Relaxed structures: amorphous SiO2/HfO2 with an oxide layer of 75% Mo and 25% Ga

Each slab has the added oxide between SiO2 below and HfO2 above. Learned potentials melted, quenched and relaxed it. DFT then relaxed only its middle, for up to 12 steps.

A slab (Ga2Hf24Mo6O117Si24), relaxed in r2SCAN:
173
Lattice="10.5 0 0 0 10.5 0 0 0 30" pbc="T T F"
O 3.696 0.195 5.155
O 1.957 2.213 5.193
O 0.95 10.071 5.242
O 6.264 9.827 5.355
O 7.103 7.134 5.528
O 8.821 9.131 5.538
Si 2.177 0.62 5.615
O 6.562 4.452 5.623
O 9.173 5.46 5.619
O 1.336 4.87 5.709
O 0.394 7.495 5.87
Si 5.102 0.3 6.011
O 3.919 3.954 5.967
Si 7.304 8.705 5.983
Si 10.387 9.056 6.026
O 5.554 1.892 6.131
Si 2.313 3.588 6.059
Si 7.601 5.665 6.065
Si 0.138 5.901 6.22
Si 5.445 3.518 6.425
O 2.238 0.575 7.223
O 4.855 10.169 7.496
O 2.057 3.175 7.606
O 6.982 8.707 7.596
O 10.259 9.547 7.569
O 7.612 5.646 7.688
O 0.058 5.784 7.834
O 5.776 3.847 8.015
Si 1.889 1.726 8.291
O 4.657 7.613 8.401
Si 5.565 8.991 8.361
O 0.335 1.472 8.687
Si 6.919 4.729 8.819
O 2.546 6.141 8.881
Si 10.296 10.442 8.897
O 8.698 0.455 9.107
Si 0.932 6.113 9.095
O 7.883 3.295 9.244
O 0.435 7.623 9.328
O 2.775 1.8 9.632
Si 3.592 7.193 9.555
Si 8.158 1.806 9.919
O 5.605 9.582 9.865
O 6.992 5.554 10.193
O 2.735 8.446 10.187
O 0.478 9.893 10.266
O 0.54 5.278 10.414
Si 1.136 8.441 10.515
O 6.725 1.365 10.591
O 4.389 6.495 10.758
Si 5.676 0.224 11.039
O 9.326 1.871 11.072
Si 2.902 1.868 11.249
O 4.23 0.917 11.472
Si 7.566 5.546 11.736
O 0.773 7.588 11.848
O 1.459 1.396 11.89
O 3.063 3.364 11.891
Si 0.25 6.015 11.851
O 9.108 6.065 11.982
Si 10.396 1.647 12.259
O 7.612 4.019 12.285
Si 4.775 6.643 12.322
O 6.221 9.876 12.325
O 6.39 6.388 12.498
O 1.258 5.229 12.855
O 4.373 8.13 12.853
O 10.12 3.051 13.088
Si 2.693 4.454 13.074
O 3.91 5.535 13.106
O 9.879 0.446 13.249
Si 5.336 9.252 13.543
O 7.12 1.875 13.837
Mo 8.344 3.128 13.777
O 4.807 0.07 14.328
O 2.682 3.749 14.528
O 6.041 8.372 14.721
O 8.267 6.839 14.844
O 9.986 8.857 14.93
O 7.925 4.256 14.963
Mo 9.413 10.427 15.043
O 9.399 2.035 15.269
O 7.641 10.392 15.415
Hf 5.975 1.101 15.511
O 5.436 3.071 15.746
Mo 6.946 7.191 15.829
Ga 3.709 3.705 15.955
O 2.213 10.453 16.005
O 5.78 5.773 16.07
O 10.189 4.117 16.389
O 10.084 0.287 16.712
Ga 6.614 4.21 16.823
O 4.706 0.737 16.992
O 7.975 5.655 17.119
Mo 9.818 2.174 17.171
O 7.759 2.703 17.209
O 0.318 6.74 17.238
O 7.494 8.136 17.223
O 3.907 8.633 17.382
Mo 3.148 10.259 17.389
Mo 9.71 5.423 17.486
O 0.934 2.349 17.56
O 3.46 3.741 17.677
O 6.092 4.019 18.729
O 1.928 9.527 18.747
O 2.997 1.165 18.814
O 9.475 4.011 18.795
O 9.217 1.378 18.853
O 5.919 6.706 19.068
O 9.446 9.1 19.109
O 6.001 1.53 19.232
Hf 4.326 2.711 19.166
O 9.44 6.522 19.242
O 2.475 6.873 19.212
O 5.965 9.212 19.151
Hf 7.675 2.707 19.377
Hf 4.313 7.933 19.353
Hf 0.64 7.991 19.406
Hf 7.66 8.086 19.416
O 4.126 4.247 20.462
Hf 5.88 0.083 20.639
Hf 9.509 0.117 20.587
Hf 2.318 0.239 20.585
O 0.921 4.26 20.552
Hf 6.007 5.39 20.555
O 7.753 4.223 20.745
Hf 9.656 5.138 20.704
Hf 2.466 5.449 20.667
O 4.019 9.463 20.654
O 0.725 9.368 20.891
O 7.706 9.53 20.868
O 0.676 1.39 21.045
O 4.142 1.528 21.058
O 7.806 1.518 21.059
O 0.67 6.733 21.089
O 4.295 6.721 21.088
O 7.581 6.789 21.051
O 2.448 0.336 22.724
O 5.953 0.337 22.724
O 9.451 0.336 22.725
O 2.456 5.587 22.724
O 5.957 5.586 22.721
O 9.453 5.585 22.723
O 2.457 2.864 22.924
O 5.958 2.865 22.921
O 9.456 2.864 22.922
O 2.456 8.115 22.918
O 5.954 8.114 22.916
O 9.456 8.114 22.919
Hf 0.705 1.752 23.21
Hf 4.208 1.754 23.209
Hf 7.706 1.752 23.21
Hf 0.706 7.003 23.206
Hf 4.205 7.003 23.204
Hf 7.705 7.002 23.203
Hf 2.457 4.338 24.311
Hf 5.958 4.341 24.308
Hf 9.456 4.338 24.31
Hf 2.454 9.59 24.309
Hf 5.954 9.587 24.308
Hf 9.454 9.589 24.309
O 0.703 0.384 24.683
O 4.202 0.385 24.68
O 7.704 0.385 24.685
O 0.705 3.192 24.738
O 4.209 3.194 24.735
O 7.706 3.195 24.735
O 0.706 5.633 24.679
O 4.208 5.635 24.678
O 7.705 5.638 24.681
O 0.704 8.443 24.731
O 4.205 8.443 24.732
O 7.703 8.444 24.728

A slab (Ga2Hf24Mo6O117Si24), relaxed in r2SCAN:
173
Lattice="10.5 0 0 0 10.5 0 0 0 30" pbc="T T F"
O 6.327 1.685 5.134
O 8.274 3.358 5.053
O 5.627 4.313 5.368
O 10.084 5.055 5.462
O 4.597 10.316 5.494
O 1.891 0.118 5.593
Si 6.782 3.162 5.625
O 0.167 2.249 5.767
Si 9.652 3.538 5.909
O 1.067 7.062 5.915
O 9.02 7.674 5.934
O 9.786 10.264 5.894
O 7.184 9.766 5.996
Si 5.993 0.391 6.062
O 3.271 8.268 6.134
O 3.303 5.57 6.209
Si 3.222 9.884 6.214
Si 0.534 0.724 6.296
Si 10.114 6.482 6.272
Si 8.67 9.215 6.425
Si 4.653 4.762 6.634
Si 2.508 6.942 6.626
O 6.888 3.154 7.253
O 4.352 3.371 7.47
O 9.363 3.619 7.492
O 5.704 0.952 7.586
O 5.41 5.811 7.6
O 3.261 10.345 7.766
O 0.81 0.624 7.926
O 9.987 6.098 7.864
O 8.748 9.251 8.046
Si 5.638 2.513 8.059
O 2.224 7.022 8.219
Si 9.175 4.836 8.531
O 6.569 7.898 8.544
Si 2.168 0.381 8.816
O 7.698 5.417 8.795
Si 6.348 6.304 8.8
Si 7.674 8.883 9.2
O 2.686 1.634 9.643
O 5.834 2.786 9.628
Si 1.972 7.845 9.626
O 1.81 9.474 9.608
O 9.861 4.214 9.864
O 6.997 10.193 9.909
O 5.662 6.136 10.234
O 0.677 7.202 10.396
O 8.354 8.017 10.384
O 3.238 7.546 10.597
Si 2.698 2.119 11.195
Si 5.739 2.864 11.249
O 1.542 3.251 11.283
Si 0.037 3.863 11.278
Si 6.576 0.037 11.45
O 4.155 2.711 11.584
O 4.995 10.352 11.686
O 6.74 1.651 11.771
Si 5.857 5.89 11.81
O 6.186 4.282 11.927
Si 0.388 6.789 11.952
Si 8.155 8.011 11.993
O 2.498 0.76 12.056
O 9.64 2.707 12.059
O 10.457 5.23 12.118
Si 3.265 7.402 12.217
O 7.491 9.493 12.348
O 7.088 6.818 12.4
O 4.477 6.356 12.53
O 9.654 7.692 12.553
O 1.804 6.902 12.723
Si 3.735 10.402 12.733
O 3.453 8.833 12.92
Mo 9.285 2.31 13.839
O 4.001 0.674 14.107
O 9.18 0.549 14.26
O 7.827 3.18 14.365
O 2.791 3.147 14.472
O 1.341 9.151 14.593
O 0.056 2.931 14.725
O 8.12 8.185 14.901
O 5.395 8.311 14.986
O 5.909 5.638 15.119
O 5.438 2.489 15.359
Mo 3.484 1.989 15.452
Mo 6.617 7.311 15.523
Ga 6.76 4.084 15.6
Ga 8.765 9.763 15.563
O 2.031 0.826 16.059
O 8.175 5.368 16.062
Mo 1.486 9.585 16.203
O 0.281 6.334 16.265
O 7.488 0.234 16.492
O 4.741 0.368 16.491
Mo 6.118 1.329 16.818
O 10.174 9.433 16.768
O 2.726 8.599 16.933
O 3.454 2.772 17.099
Mo 9.619 5.48 17.142
O 6.888 3.12 17.175
O 6.784 7.672 17.238
O 10.225 3.826 17.308
O 9.202 6.752 18.512
O 5.743 1.437 18.617
O 8.597 1.849 19.03
O 1.439 1.931 18.955
O 4.876 7.041 18.986
O 1.506 7.175 19.025
O 1.487 9.686 19.003
Hf 3.115 3.198 19.113
O 5.036 4.119 19.124
O 8.493 4.412 19.06
O 1.533 4.45 19.081
O 8.451 9.361 19.111
O 4.965 9.552 19.053
Hf 6.581 8.353 19.21
Hf 6.898 3.125 19.345
Hf 10.281 3.057 19.346
Hf 3.231 8.29 19.317
Hf 10.341 8.392 19.306
O 3.453 1.65 20.398
Hf 5.088 0.445 20.544
Hf 8.53 0.442 20.521
Hf 1.554 0.543 20.49
Hf 4.991 5.661 20.5
O 6.896 6.883 20.49
Hf 1.541 5.81 20.564
Hf 8.593 5.767 20.574
O 10.291 1.612 20.83
O 6.767 1.662 20.811
O 3.264 6.905 20.849
O 10.228 6.97 20.816
O 3.261 4.376 20.958
O 6.808 4.41 21.002
O 10.26 4.37 20.976
O 3.254 9.631 20.971
O 6.718 9.6 20.967
O 10.29 9.625 20.956
O 1.524 0.251 22.647
O 5.025 0.255 22.648
O 8.515 0.255 22.648
O 1.524 5.502 22.652
O 5.025 5.506 22.653
O 8.516 5.507 22.654
O 1.527 2.976 22.843
O 5.029 2.978 22.848
O 8.527 2.979 22.846
O 1.526 8.225 22.845
O 5.026 8.228 22.849
O 8.525 8.228 22.846
Hf 3.277 4.091 23.134
Hf 6.776 4.096 23.137
Hf 10.277 4.091 23.134
Hf 3.278 9.34 23.131
Hf 6.776 9.345 23.134
Hf 10.277 9.34 23.13
Hf 1.527 1.504 24.23
Hf 5.027 1.505 24.234
Hf 8.525 1.506 24.232
Hf 1.527 6.755 24.234
Hf 5.027 6.756 24.238
Hf 8.525 6.757 24.237
O 3.276 0.21 24.602
O 6.775 0.212 24.61
O 10.274 0.21 24.6
O 3.276 5.46 24.607
O 6.774 5.463 24.616
O 10.275 5.461 24.605
O 3.276 2.651 24.66
O 6.778 2.653 24.66
O 10.278 2.651 24.659
O 3.276 7.903 24.661
O 6.778 7.904 24.663
O 10.277 7.903 24.66

A slab (Ga2Hf24Mo6O117Si24), relaxed in r2SCAN:
173
Lattice="10.5 0 0 0 10.5 0 0 0 31" pbc="T T F"
O 10.432 10.447 5.454
O 2.629 0.649 5.555
O 0.204 5.222 5.552
O 7.85 9.579 5.577
O 0.784 2.546 5.732
O 2.8 4.302 5.672
O 8.093 5.905 5.743
O 5.471 4.987 5.784
O 6.049 7.687 5.936
O 9.876 7.841 5.905
Si 1.084 0.961 6.036
O 5.212 10.276 5.951
Si 1.238 4.073 6.133
Si 9.383 9.387 6.147
O 4.524 2.376 6.267
Si 6.55 6.152 6.25
Si 9.622 6.257 6.252
Si 6.425 9.243 6.335
Si 4.026 0.804 6.423
Si 4.257 4.004 6.367
O 1.032 0.646 7.623
O 1.184 4.244 7.745
O 6.723 6.075 7.845
O 9.28 9.691 7.752
O 4.113 4.438 7.924
O 9.85 6.064 7.871
O 6.734 9.429 7.937
O 3.598 0.367 7.957
Si 2.177 0.593 8.745
Si 8.024 10.09 8.701
O 7.815 1.216 8.791
Si 0.467 5.274 8.765
O 5.628 2.714 9.071
Si 6.377 6.45 9.34
Si 4.739 4.035 9.357
O 5.308 7.686 9.382
O 1.553 6.23 9.528
O 1.767 9.7 9.483
O 2.07 1.75 9.85
Si 6.902 2.057 9.868
O 10.194 4.451 9.934
O 5.731 5.138 9.997
O 7.673 6.883 10.225
O 8.122 9.474 10.197
O 3.544 3.903 10.419
O 7.946 3.152 10.458
Si 4.727 8.1 10.842
O 6.242 1.18 11.049
Si 9.431 3.498 10.989
Si 2.142 6.583 11.013
Si 2.113 9.424 11.027
O 3.754 9.374 11.01
Si 7.656 8.235 11.13
O 10.32 2.142 11.212
O 3.749 6.834 11.158
Si 1.373 1.703 11.334
O 1.489 8.001 11.488
O 6.108 8.371 11.704
O 1.546 0.177 11.893
Si 3.002 4.079 11.933
O 1.909 5.298 11.973
O 2.187 2.723 12.279
O 9.274 4.211 12.438
O 8.709 8.133 12.355
Ga 5.886 1.068 12.778
O 4.221 4.336 12.927
O 4.591 10.292 13.3
O 6.824 4.216 13.415
O 7.516 0.444 13.491
Si 8.366 4.534 13.734
Si 9.037 7.555 13.823
O 5.319 2.233 14.003
Si 5.344 3.839 13.975
O 8.421 6.116 14.049
O 0.098 7.554 14.207
O 2.397 1.185 14.648
O 2.86 6.419 14.676
O 2.47 9.023 14.762
O 8.293 8.569 14.893
Mo 3.808 10.063 14.876
O 9.811 0.436 15.023
Mo 8.239 10.398 14.991
O 8.918 3.762 15.063
Mo 1.335 6.652 15.336
O 5.035 4.538 15.386
O 0.732 4.991 15.547
O 5.003 8.971 15.708
O 4.104 0.8 16.347
Mo 2.028 1.676 16.298
O 0.491 2.511 16.297
O 7.303 0.502 16.4
Mo 9.705 4.139 16.78
O 9.092 5.698 16.975
O 1.45 7.147 17.039
O 2.872 3.166 17.124
O 1.767 0.185 17.197
Hf 4.482 4.554 17.258
O 4.039 6.578 17.417
Ga 4.994 8.131 17.357
O 5.804 2.985 17.495
Hf 5.714 0.913 17.552
O 8.583 3.086 17.624
O 6.718 7.175 17.555
O 0.37 4.317 18.526
O 5.694 9.53 18.454
O 3.436 8.74 18.696
O 8.901 8.096 18.754
Hf 2.392 6.969 18.933
O 3.568 1.514 19.027
O 3.06 4.897 19.02
O 5.69 5.033 18.968
Mo 7.634 6.93 19.017
O 0.837 1.472 19.157
Hf 7.046 3.426 19.194
O 1.025 8.576 19.234
O 6.418 1.48 19.349
Hf 2.078 3.125 19.31
O 8.237 5.228 19.315
Hf 2.163 10.306 19.333
O 6.597 7.476 20.341
O 8.799 3.055 20.39
O 3.898 6.928 20.431
Hf 4.885 8.782 20.373
Hf 10.034 5.014 20.491
Hf 9.999 8.588 20.522
O 8.951 10.274 20.543
Hf 9.965 1.452 20.63
Hf 4.481 4.921 20.635
O 1.114 6.354 20.578
Hf 4.867 1.559 20.7
O 3.59 10.284 20.819
O 3.404 3.193 20.947
O 5.928 3.41 20.895
O 0.862 3.336 20.995
O 9.056 6.832 20.965
O 0.957 10.269 21.07
O 6.076 10.335 21.106
O 5.164 8.396 22.485
O 10.418 5.057 22.61
O 5.098 5.386 22.554
O 10.387 1.494 22.668
O 10.432 8.439 22.661
O 2.425 8.535 22.715
O 5.237 1.57 22.772
O 2.502 5.073 22.774
O 2.442 1.417 22.86
Hf 1.602 3.281 23.002
Hf 1.395 6.736 23.021
Hf 6.428 10.23 23.008
O 7.697 4.774 23.064
Hf 1.313 10.232 23.085
Hf 6.638 6.6 23.192
O 7.673 8.626 23.235
O 7.747 1.141 23.66
Hf 3.912 8.508 24.129
Hf 6.549 3.079 24.15
Hf 9.276 4.959 24.248
Hf 4.031 5.209 24.283
Hf 9.334 8.301 24.286
Hf 3.964 1.322 24.382
Hf 9.509 1.622 24.381
O 0.272 3.285 24.528
O 3.188 3.286 24.453
O 0.082 6.711 24.59
O 2.768 6.826 24.619
O 5.26 7.038 24.566
O 5.207 10.045 24.578
O 8.142 6.652 24.709
O 2.657 10.168 24.691
O 10.18 10.196 24.734
O 8.359 3.231 25.09
O 5.72 4.564 25.07
O 5.489 2.012 25.39

A slab (Ga2Hf24Mo6O117Si24), relaxed in r2SCAN:
173
Lattice="10.5 0 0 0 10.5 0 0 0 30" pbc="T T F"
O 8.019 7.15 5.118
O 6.321 9.27 5.224
O 5.318 6.712 5.37
O 4.869 4.063 5.511
O 8.17 0.663 5.574
O 5.598 1.404 5.745
Si 6.573 7.713 5.696
O 0.346 6.641 5.766
O 3.066 2.214 5.923
Si 6.651 0.181 6.01
O 2.818 5.676 6.017
Si 4.449 5.534 6.111
O 0.367 1.914 6.162
Si 4.62 2.615 6.243
Si 9.285 6.987 6.157
O 8.524 3.012 6.343
Si 9.27 1.555 6.439
O 1.88 10.378 6.489
Si 1.857 1.486 6.721
Si 1.638 6.504 6.767
O 9.398 8.479 6.809
O 8.886 5.684 7.039
O 2.342 7.92 7.087
O 6.735 7.722 7.316
Si 8.494 4.187 7.455
O 6.513 10.289 7.608
O 4.791 5.529 7.706
Si 1.972 9.331 7.722
O 9.37 0.597 7.762
O 4.869 2.918 7.845
Si 9.541 9.507 8.065
O 7.057 4.287 8.156
O 1.124 5.967 8.234
O 2.27 1.735 8.308
Si 6.81 8.898 8.426
O 9.59 3.572 8.483
Si 5.484 4.293 8.5
O 0.569 9.319 8.558
O 3.149 9.835 8.714
O 8.316 9.042 9.048
Si 0.119 4.971 9.175
O 5.563 8.683 9.394
Si 2.869 0.724 9.497
O 9.727 6.081 10.008
O 5.227 4.52 10.076
O 4.328 0.613 10.287
O 1.162 4.346 10.257
O 1.696 0.564 10.602
O 7.276 6.082 10.641
Si 4.972 9.6 10.598
O 7.276 1.78 10.785
Si 8.719 6.541 11.225
Si 6.034 5.271 11.272
O 3.985 8.58 11.387
O 6.333 9.871 11.405
O 8.568 8.139 11.614
Si 1.888 4.734 11.669
O 2.382 6.307 11.693
O 3.027 3.541 11.897
Si 1.666 0.032 12.144
O 6.685 4.057 12.183
Mo 7.409 2.402 12.333
O 9.119 3.08 12.339
O 5.237 6.193 12.281
Si 2.879 7.772 12.277
O 1.68 8.898 12.302
Si 7.544 9.272 12.278
O 9.105 5.695 12.568
O 3.021 0.775 12.728
O 8.233 0.189 12.769
O 5.421 1.92 12.903
O 0.859 4.48 12.889
O 0.478 0.654 12.971
Mo 3.767 2.399 13.232
Si 9.782 4.352 13.241
O 6.833 8.565 13.523
O 3.466 7.572 13.794
Ga 9.616 0.152 13.988
Hf 5.669 7.143 14.03
O 4.164 4.153 14.097
O 7.43 2.382 14.357
O 9.642 8.867 14.598
O 9.554 3.962 14.761
O 7.082 6.08 14.813
O 3.231 2.125 14.909
O 9.406 1.148 15.469
O 1.34 7.194 15.702
Ga 3.185 7.553 15.735
O 5.05 8.069 15.737
Mo 3.345 4.075 15.793
O 1.628 4.293 15.823
Mo 8.332 2.582 15.918
O 3.878 5.756 16.124
Mo 10.445 8.303 16.089
Si 7.845 5.88 16.223
O 9.449 6.309 16.204
O 7.698 4.283 16.51
O 0.867 9.649 16.515
O 7.178 1.803 17.036
O 9.787 2.908 17.285
O 3.792 3.186 17.268
Hf 0.086 4.834 17.325
O 7.06 6.707 17.357
O 3.266 8.146 17.522
Hf 5.421 7.677 17.741
O 9.335 8.494 17.65
O 1.353 5.99 18.607
O 8.729 0.504 18.69
O 1.246 3.528 18.705
O 9.271 5.223 18.667
O 4.749 0.948 18.826
O 4.489 6.364 18.949
O 1.588 1.08 18.966
Hf 6.663 1.887 19.07
Hf 3.231 2.319 19.093
O 5.852 8.989 19.081
Hf 10.185 2.171 19.224
Hf 2.608 7.391 19.235
Mo 9.435 9.43 19.252
O 5.444 3.419 19.421
O 0.749 8.746 19.509
O 8.202 2.97 19.668
O 8.364 8.632 20.234
Hf 1.306 4.774 20.44
Hf 4.846 5.015 20.433
O 3.233 8.954 20.375
Hf 4.957 10.153 20.398
O 3.137 3.714 20.49
Hf 8.597 4.829 20.469
Hf 1.659 10.276 20.518
O 10.235 0.478 20.651
O 6.529 0.874 20.821
O 10.327 3.408 20.803
O 6.731 5.684 20.846
O 3.286 0.985 20.925
O 2.985 6.175 20.92
O 10.224 6.015 20.993
O 1.445 4.875 22.59
O 4.941 4.876 22.593
O 8.45 4.878 22.592
O 1.44 10.126 22.585
O 4.95 10.127 22.586
O 8.445 10.128 22.585
O 1.449 2.154 22.773
O 4.944 2.155 22.778
O 8.446 2.154 22.779
O 1.446 7.4 22.783
O 4.945 7.402 22.78
O 8.444 7.403 22.781
Hf 3.195 1.036 23.064
Hf 6.695 1.037 23.067
Hf 10.197 1.035 23.065
Hf 3.195 6.283 23.075
Hf 6.694 6.286 23.072
Hf 10.195 6.284 23.075
Hf 1.448 3.619 24.171
Hf 4.944 3.619 24.173
Hf 8.448 3.619 24.172
Hf 1.445 8.87 24.17
Hf 4.946 8.871 24.169
Hf 8.445 8.874 24.17
O 3.191 4.91 24.549
O 6.695 4.913 24.543
O 10.2 4.912 24.549
O 3.193 10.16 24.532
O 6.697 10.166 24.541
O 10.194 10.164 24.54
O 3.195 2.466 24.598
O 6.695 2.472 24.594
O 10.199 2.47 24.592
O 3.197 7.72 24.601
O 6.694 7.723 24.598
O 10.193 7.722 24.598

A slab (Ga2Hf24Mo6O117Si24), relaxed in r2SCAN:
173
Lattice="10.5 0 0 0 10.5 0 0 0 30" pbc="T T F"
O 5.676 0.878 5.006
O 5.989 3.707 5.138
O 4.788 8.552 5.222
O 7.83 5.786 5.414
O 5.156 6.067 5.769
Si 5.198 10.013 5.825
Si 5.959 2.256 5.888
Si 6.423 5.077 5.914
O -0.001 6.681 5.861
O 2.629 6.923 5.901
Si 4.192 7.309 6.128
O 2.158 2.069 6.283
O 1.403 4.589 6.278
Si 8.938 6.659 6.268
O 8.448 8.192 6.262
O 8.978 0.225 6.497
O 7.445 2.252 6.512
O 3.774 10.405 6.494
Si 1.363 6.176 6.601
O 10.113 2.678 6.804
O 6.44 9.789 6.846
O 4.737 2.256 6.988
Si 1.163 3.161 6.964
Si 3.377 1.341 7.078
Si 8.837 1.728 7.109
Si 8.029 9.513 7.054
O 6.666 4.734 7.508
O 4.245 7.67 7.726
O 8.926 6.031 7.779
O 1.363 6.406 8.229
O 6.693 7.176 8.349
O 1.645 3.34 8.52
Si 7.486 5.762 8.463
O 2.813 1.052 8.576
O 8.643 1.626 8.716
O 8.263 9.516 8.665
Si 5.213 7.354 8.966
Si 1.934 2.083 9.508
Si 0.966 7.051 9.648
O 10.283 8.152 9.563
O 4.902 5.922 9.717
O 5.319 8.715 9.824
O 0.451 1.64 9.963
O 7.379 5.301 10.022
Si 8.998 9.026 10.014
Si 9.366 1.411 10.133
O 6.279 0.829 10.345
O 2.249 7.748 10.398
O 0.457 5.838 10.608
Si 5.886 4.965 10.677
O 9.36 10.414 10.743
O 5.911 3.348 10.778
Si 5.388 10.029 10.759
O 2.708 2.212 10.927
O 3.854 10.451 10.979
O 8.438 2.34 11.08
O 8.122 8.235 11.141
Si 6.816 2.079 11.304
Si 2.512 7.972 12.001
O 5.33 5.429 12.127
Mo 2.658 0.749 12.199
Si 0.655 5.671 12.194
O 6.029 9.558 12.157
O 4.05 7.708 12.423
O 1.167 4.183 12.518
Si 7.329 8.664 12.516
O 2.039 9.465 12.469
O 1.631 6.827 12.749
O 1.062 1.551 12.876
O 6.69 1.71 12.862
O 9.728 5.883 12.986
O 7.385 4.304 13.064
Si 5.175 6.723 13.062
O 6.674 7.326 13.17
O 3.706 1.141 13.417
Si 0.898 2.991 13.602
O 8.133 9.529 13.593
Mo 8.721 4.7 13.972
Ga 7.339 0.577 14.11
O 9.81 3.216 14.063
O 4.694 6.37 14.587
O 1.872 3.126 14.842
O 5.843 0.571 15.331
O 8.183 5.396 15.482
O 2.225 7.471 15.544
O 8.472 1.039 15.58
O 6.344 3.33 15.59
Mo 3.571 6.616 16.056
O 0.19 5.174 16.201
Ga 1.563 3.851 16.45
Mo 5.894 1.958 16.461
O 3.016 5.028 16.655
O 10.415 9.866 16.749
Mo 8.978 0.166 17.114
Mo 9.286 5.446 17.326
O 4.384 2.32 17.388
O 4.277 7.571 17.373
O 8.28 6.904 17.513
O 7.815 9.416 17.503
O 0.937 2.698 17.649
O 7.08 1.666 17.801
O 8.459 4.026 17.813
O 9.316 0.939 18.817
O 10.284 5.873 18.864
O 5.985 6.69 19.235
Hf 7.604 7.945 19.166
O 2.625 3.988 19.32
O 6.132 3.968 19.278
O 2.584 6.615 19.304
O 2.451 9.084 19.341
O 5.95 9.193 19.295
Hf 4.356 2.881 19.395
O 9.618 8.681 19.396
Hf 4.285 7.831 19.517
Hf 1.061 2.619 19.588
Hf 7.745 2.562 19.586
Hf 0.892 7.697 19.686
O 9.63 3.338 19.833
O 2.937 1.49 19.879
O 5.686 1.579 20.132
O 8.069 6.341 20.535
Hf 9.536 10.287 20.717
O 0.663 0.98 20.776
Hf 6.16 5.324 20.775
Hf 9.63 5.067 20.865
Hf 2.641 5.283 20.875
Hf 2.431 10.357 20.854
Hf 6.183 10.363 20.897
O 7.962 1.055 20.954
O 4.365 6.501 21.095
O 0.78 6.387 21.165
O 7.791 9.035 21.213
O 1.006 3.873 21.328
O 4.358 3.925 21.267
O 7.743 3.916 21.326
O 0.811 9.038 21.325
O 4.298 9.349 21.258
O 2.588 5.03 22.967
O 6.085 5.033 22.966
O 9.579 5.034 22.967
O 2.587 10.28 22.967
O 6.086 10.284 22.968
O 9.579 10.285 22.969
O 2.591 2.504 23.159
O 6.091 2.507 23.164
O 9.591 2.509 23.164
O 2.592 7.755 23.16
O 6.092 7.758 23.165
O 9.59 7.759 23.164
Hf 0.841 3.621 23.451
Hf 4.341 3.622 23.451
Hf 7.84 3.624 23.454
Hf 0.842 8.871 23.451
Hf 4.342 8.871 23.452
Hf 7.84 8.874 23.456
Hf 2.591 6.284 24.549
Hf 2.591 1.035 24.551
Hf 6.091 1.036 24.554
Hf 9.59 1.038 24.553
Hf 6.091 6.285 24.553
Hf 9.59 6.287 24.552
O 0.838 4.992 24.919
O 4.341 4.991 24.922
O 7.836 4.994 24.926
O 0.838 10.242 24.921
O 4.341 10.242 24.924
O 7.836 10.245 24.928
O 0.843 2.183 24.977
O 4.339 2.183 24.978
O 7.842 2.187 24.98
O 0.843 7.433 24.977
O 4.34 7.433 24.978
O 7.842 7.436 24.98
